Relaxed structures from a DFT study of NHNH adsorbed on Ir(211)

They can include metastable forms and reference structures, such as a clean host or a free molecule. Learned potentials proposed many of the starting structures, and made any amorphous part.

A slab (H2Ir72N2), relaxed in rev-vdW-DF2 with the first 36 atoms held:
76
Lattice="10.5678 0 0 -2.1136 10.3543 0 0 0 25" pbc="T T F"
Ir 9.511 0.863 6
Ir 7.397 2.589 6
Ir 5.284 4.314 6
Ir 3.17 6.04 6
Ir 1.057 7.766 6
Ir -1.057 9.492 6
Ir 3.523 0 6.788
Ir 1.409 1.726 6.788
Ir -0.705 3.451 6.788
Ir 7.75 5.177 6.788
Ir 5.636 6.903 6.788
Ir 3.523 8.629 6.788
Ir 5.988 0.863 7.575
Ir 3.875 2.589 7.575
Ir 1.761 4.314 7.575
Ir -0.352 6.04 7.575
Ir 8.102 7.766 7.575
Ir 5.988 9.492 7.575
Ir 0 0 8.363
Ir 8.454 1.726 8.363
Ir 6.341 3.451 8.363
Ir 4.227 5.177 8.363
Ir 2.114 6.903 8.363
Ir 0 8.629 8.363
Ir 2.466 0.863 9.151
Ir 0.352 2.589 9.151
Ir 8.806 4.314 9.151
Ir 6.693 6.04 9.151
Ir 4.579 7.766 9.151
Ir 2.466 9.492 9.151
Ir 7.045 0 9.938
Ir 4.932 1.726 9.938
Ir 2.818 3.451 9.938
Ir 0.705 5.177 9.938
Ir -1.409 6.903 9.938
Ir 7.045 8.629 9.938
Ir 9.498 0.847 10.717
Ir 7.377 2.569 10.721
Ir 5.27 4.294 10.72
Ir 3.156 6.022 10.721
Ir 1.04 7.747 10.72
Ir -1.072 9.467 10.721
Ir 1.389 1.699 11.458
Ir 9.841 3.426 11.458
Ir 7.729 5.157 11.453
Ir 5.616 6.883 11.46
Ir 3.507 8.605 11.46
Ir 1.393 10.329 11.453
Ir 6.009 0.851 12.284
Ir 3.887 2.589 12.258
Ir 1.769 4.323 12.255
Ir -0.354 6.052 12.257
Ir 8.087 7.783 12.284
Ir 5.999 9.504 12.255
Ir 8.453 1.721 13.134
Ir 6.342 3.451 13.146
Ir 0 8.63 13.146
Ir 8.45 10.352 13.134
Ir 4.232 5.181 13.15
Ir 2.116 6.908 13.15
Ir 2.452 0.849 13.777
Ir 0.347 2.581 13.775
Ir 8.796 4.298 13.777
Ir 6.69 6.011 13.775
Ir 4.565 7.748 13.783
Ir 2.439 9.482 13.775
Ir 4.851 1.665 14.503
Ir 2.761 3.377 14.501
Ir 0.643 5.106 14.501
Ir 9.116 6.812 14.504
Ir 7.046 8.551 14.568
Ir 4.855 10.339 14.568
N 6.73 9.358 16.334
N 5.709 10.191 16.334
H 7.738 0.45 17.155
H 7.347 9.396 17.155

A slab (H2Ir72N2), relaxed in rev-vdW-DF2 with the first 36 atoms held:
76
Lattice="10.5678 0 0 -2.1136 10.3543 0 0 0 25" pbc="T T F"
Ir 9.511 0.863 6
Ir 7.397 2.589 6
Ir 5.284 4.314 6
Ir 3.17 6.04 6
Ir 1.057 7.766 6
Ir -1.057 9.492 6
Ir 3.523 0 6.788
Ir 1.409 1.726 6.788
Ir -0.705 3.451 6.788
Ir 7.75 5.177 6.788
Ir 5.636 6.903 6.788
Ir 3.523 8.629 6.788
Ir 5.988 0.863 7.575
Ir 3.875 2.589 7.575
Ir 1.761 4.314 7.575
Ir -0.352 6.04 7.575
Ir 8.102 7.766 7.575
Ir 5.988 9.492 7.575
Ir 0 0 8.363
Ir 8.454 1.726 8.363
Ir 6.341 3.451 8.363
Ir 4.227 5.177 8.363
Ir 2.114 6.903 8.363
Ir 0 8.629 8.363
Ir 2.466 0.863 9.151
Ir 0.352 2.589 9.151
Ir 8.806 4.314 9.151
Ir 6.693 6.04 9.151
Ir 4.579 7.766 9.151
Ir 2.466 9.492 9.151
Ir 7.045 0 9.938
Ir 4.932 1.726 9.938
Ir 2.818 3.451 9.938
Ir 0.705 5.177 9.938
Ir -1.409 6.903 9.938
Ir 7.045 8.629 9.938
Ir 9.492 0.839 10.707
Ir 7.387 2.567 10.737
Ir 5.27 4.298 10.713
Ir 3.152 6.018 10.717
Ir 1.044 7.749 10.713
Ir -1.076 9.477 10.737
Ir 1.377 1.686 11.47
Ir 9.831 3.412 11.47
Ir 7.726 5.156 11.458
Ir 5.612 6.879 11.456
Ir 3.504 8.6 11.456
Ir 1.394 10.327 11.458
Ir 3.882 2.599 12.249
Ir 1.776 4.332 12.247
Ir -0.343 6.049 12.249
Ir 5.983 9.485 12.23
Ir 5.985 0.861 12.251
Ir 8.101 7.762 12.251
Ir 6.347 3.436 13.125
Ir 4.242 5.177 13.137
Ir 2.111 6.917 13.137
Ir -0.016 8.631 13.125
Ir 0.034 0.054 13.226
Ir 8.501 1.769 13.226
Ir 2.506 0.86 13.794
Ir 0.41 2.659 13.786
Ir 8.796 4.353 13.794
Ir 6.684 6.024 13.783
Ir 4.552 7.731 13.777
Ir 2.452 9.479 13.783
Ir 4.882 1.666 14.501
Ir 2.801 3.403 14.503
Ir 0.661 5.151 14.502
Ir 9.11 6.842 14.501
Ir 6.964 8.511 14.52
Ir 4.833 10.251 14.52
N 9.754 0.022 15.133
N 8.639 0.933 15.133
H 10.378 0.181 15.936
H 8.67 1.575 15.936
